Relaxed surfaces of ZnO (Cmmm)

Miller indices refer to the conventional cell with roughly a = 4.4 Å, b = 21.7 Å, c = 3.3 Å. A slab's termination, or an adsorbate's site, needn't be the most stable one. Unless it was free, the lattice is the bulk crystal's, which may come from another functional.

A (100) slab (35 O and 35 Zn atoms), relaxed in r2SCAN:
70
Lattice="3.2477 0 0 0 21.7383 0 0 0 22.6564" pbc="T T F"
O 0 4.467 6.88
Zn 0 6.412 6.922
O 1.624 7.579 6.853
O 1.624 14.16 6.853
Zn 0 15.327 6.922
O 0 17.271 6.88
Zn 1.624 3.295 6.968
O 0 10.869 6.989
Zn 1.624 18.443 6.968
Zn 0 0 7.059
O 1.624 1.367 7.102
Zn 1.624 9.478 7.112
Zn 1.624 12.26 7.112
O 1.624 20.371 7.102
Zn 0 4.456 9.102
O 0 6.442 9.092
Zn 1.624 7.526 9.129
Zn 1.624 14.212 9.129
O 0 15.296 9.092
Zn 0 17.283 9.102
O 0 0 9.224
Zn 1.624 1.379 9.17
O 1.624 3.373 9.154
O 1.624 9.504 9.178
Zn 0 10.869 9.177
O 1.624 12.234 9.178
O 1.624 18.365 9.154
Zn 1.624 20.36 9.17
Zn 0 0 11.328
O 1.624 1.394 11.328
Zn 1.624 3.337 11.328
O 0 4.496 11.328
Zn 0 6.41 11.328
O 1.624 7.55 11.328
Zn 1.624 9.485 11.328
O 0 10.869 11.328
Zn 1.624 12.254 11.328
O 1.624 14.189 11.328
Zn 0 15.329 11.328
O 0 17.243 11.328
Zn 1.624 18.401 11.328
O 1.624 20.345 11.328
O 0 0 13.433
Zn 1.624 1.379 13.486
O 1.624 3.373 13.502
Zn 1.624 7.526 13.528
O 1.624 9.504 13.479
Zn 0 10.869 13.479
O 1.624 12.234 13.479
Zn 1.624 14.212 13.528
O 1.624 18.365 13.502
Zn 1.624 20.36 13.486
Zn 0 4.456 13.555
O 0 6.442 13.565
O 0 15.296 13.565
Zn 0 17.283 13.555
Zn 1.624 9.478 15.545
Zn 1.624 12.26 15.545
Zn 0 0 15.598
O 1.624 1.367 15.554
O 1.624 20.371 15.554
Zn 1.624 3.295 15.689
Zn 0 6.412 15.734
O 0 10.869 15.667
Zn 0 15.327 15.734
Zn 1.624 18.443 15.689
O 0 4.467 15.776
O 1.624 7.579 15.803
O 1.624 14.16 15.803
O 0 17.271 15.776

A (110) slab (42 O and 42 Zn atoms), relaxed in r2SCAN with the first 30 atoms held:
84
Lattice="6.4955 0 0 0 11.0854 0 0 0 26.7595" pbc="T T F"
O 0 1.285 11.243
O 3.248 1.285 11.243
Zn 1.624 11.033 11.511
Zn 4.872 11.033 11.511
O 1.624 9.126 11.894
O 4.872 9.126 11.894
Zn 0 8.008 12.118
Zn 3.248 8.008 12.118
O 0 6.081 12.504
O 3.248 6.081 12.504
Zn 1.624 4.956 12.73
Zn 4.872 4.956 12.73
O 1.624 3.041 13.114
O 4.872 3.041 13.114
Zn 0 1.713 13.38
Zn 3.248 1.713 13.38
O 1.624 0.385 13.646
O 4.872 0.385 13.646
Zn 1.624 9.556 14.03
Zn 4.872 9.556 14.03
O 0 8.432 14.255
O 3.248 8.432 14.255
Zn 0 6.504 14.642
Zn 3.248 6.504 14.642
O 1.624 5.387 14.866
O 4.872 5.387 14.866
Zn 1.624 3.479 15.248
Zn 4.872 3.479 15.248
O 0 2.142 15.516
O 3.248 2.142 15.516
O 0 0.062 7.043
O 1.625 8.084 7.481
O 4.87 8.084 7.481
Zn 1.336 9.94 7.512
Zn 5.16 9.94 7.512
Zn 0 7.044 7.808
Zn 3.248 7.074 7.81
O 3.248 5.173 8.145
O 0 5.15 8.157
Zn 1.638 4.109 8.436
Zn 4.857 4.109 8.436
Zn 0 1.166 8.72
O 1.658 2.246 8.923
O 4.837 2.246 8.923
Zn 3.248 0.951 9.164
O 1.763 10.564 9.354
O 4.732 10.564 9.354
Zn 1.656 8.66 9.815
Zn 4.839 8.66 9.815
O 0 7.585 9.942
O 3.248 7.529 9.961
Zn 0 5.646 10.341
Zn 3.248 5.61 10.352
O 1.614 4.56 10.596
O 4.882 4.56 10.596
Zn 1.586 2.627 10.976
Zn 4.91 2.627 10.976
Zn 1.662 0.8 15.784
Zn 4.833 0.8 15.784
O 1.634 9.952 16.163
O 4.861 9.952 16.163
Zn 0 8.902 16.408
Zn 3.248 8.866 16.418
O 3.248 6.928 16.818
O 0 6.983 16.799
Zn 1.591 5.853 16.944
Zn 4.904 5.853 16.944
O 1.485 3.949 17.405
O 5.011 3.949 17.405
Zn 0 2.476 17.596
O 1.589 1.181 17.837
O 4.906 1.181 17.837
Zn 3.248 2.261 18.039
Zn 1.609 10.403 18.323
Zn 4.886 10.403 18.323
O 0 9.34 18.614
O 3.248 9.362 18.603
Zn 0 7.438 18.95
Zn 3.248 7.469 18.952
Zn 1.912 4.572 19.247
Zn 4.583 4.572 19.247
O 1.623 6.428 19.279
O 4.873 6.428 19.279
O 3.248 3.365 19.716

A (041) slab (28 O and 28 Zn atoms), relaxed in r2SCAN:
56
Lattice="4.3582 0 0 2.1791 12.6621 0 0 0 23.7019" pbc="T T F"
O 4.358 0.216 7.047
O 4.358 3.896 7.096
Zn 2.179 0.211 7.174
Zn 2.179 3.894 7.215
O 4.358 7.531 7.335
Zn 2.179 7.537 7.486
O 2.179 2.048 7.824
Zn 4.358 2.05 7.792
O 2.179 5.666 7.989
Zn 4.358 5.664 7.955
Zn 2.179 11.233 8.105
O 4.358 11.173 8.094
Zn 4.358 9.189 8.307
O 2.179 9.236 8.356
Zn 2.179 2.111 9.841
O 4.358 2.113 9.832
Zn 2.179 5.699 10.027
O 4.358 5.689 10.006
O 2.179 11.376 10.124
Zn 4.358 11.382 10.113
Zn 2.179 9.374 10.558
O 4.358 9.376 10.566
O 2.179 3.855 10.755
Zn 4.358 3.854 10.752
O 2.179 0.48 10.952
Zn 4.358 0.484 10.956
O 2.179 7.385 11.008
Zn 4.358 7.364 11.027
Zn 2.179 3.848 12.746
O 2.179 9.609 12.694
Zn 4.358 9.63 12.675
O 4.358 3.852 12.75
O 4.358 0.477 12.947
Zn 2.179 0.477 12.95
Zn 2.179 7.62 13.144
O 4.358 7.618 13.136
O 2.179 5.619 13.577
Zn 4.358 5.613 13.589
Zn 2.179 11.295 13.675
O 4.358 11.305 13.696
O 2.179 2.219 13.87
Zn 4.358 2.221 13.861
O 2.179 7.758 15.346
Zn 4.358 7.805 15.395
Zn 2.179 5.761 15.597
O 4.358 5.821 15.608
O 2.179 11.328 15.713
Zn 4.358 11.33 15.747
Zn 2.179 2.282 15.91
O 4.358 2.284 15.878
Zn 2.179 9.457 16.216
O 4.358 9.463 16.367
Zn 4.358 0.438 16.487
Zn 4.358 4.121 16.528
O 2.179 0.436 16.606
O 2.179 4.116 16.654

A (021) slab (28 O and 28 Zn atoms), relaxed in r2SCAN with the first 18 atoms held:
56
Lattice="4.3582 0 0 2.1791 11.344 0 0 0 26.2816" pbc="T T F"
O 2.179 0.846 11.311
Zn 4.358 0.844 11.311
Zn 2.179 8.555 11.92
O 4.358 8.555 11.92
Zn 2.179 4.921 12.529
O 4.358 4.919 12.528
O 2.179 6.792 13.088
Zn 4.358 6.783 13.085
Zn 2.179 1.473 13.194
O 4.358 1.478 13.195
O 2.179 3.357 13.756
Zn 4.358 3.362 13.758
O 2.179 9.387 13.864
Zn 4.358 9.396 13.866
Zn 2.179 11.258 14.423
O 4.358 11.261 14.423
Zn 2.179 7.625 15.032
O 4.358 7.625 15.032
O 4.358 3.19 6.851
Zn 2.179 3.269 7.01
O 2.179 5.137 7.422
Zn 4.358 4.974 7.542
O 2.179 11.043 7.755
Zn 4.358 11.077 7.88
Zn 4.358 1.647 8.09
O 2.179 1.664 8.129
Zn 2.179 9.548 9.03
O 4.358 9.51 9.028
Zn 2.179 5.827 9.273
O 4.358 5.815 9.31
O 2.179 7.707 9.889
Zn 4.358 7.692 9.882
Zn 2.179 2.382 10.033
O 4.358 2.378 10.015
O 2.179 4.288 10.608
Zn 4.358 4.279 10.626
O 2.179 10.305 10.909
Zn 4.358 10.311 10.89
Zn 2.179 3.848 15.664
O 4.358 3.847 15.676
O 2.179 5.774 16
Zn 4.358 5.775 16.011
Zn 2.179 0.47 16.385
O 4.358 0.518 16.37
O 2.179 2.37 17.023
O 2.179 8.36 17.042
Zn 4.358 2.386 17.067
Zn 4.358 8.41 17.087
Zn 2.179 10.235 17.421
O 4.358 10.265 17.584
Zn 2.179 6.532 17.878
O 4.358 6.58 17.874
Zn 2.179 3.312 18.74
O 4.358 3.172 18.873
Zn 4.358 5.077 19.108
O 2.179 5.162 19.275
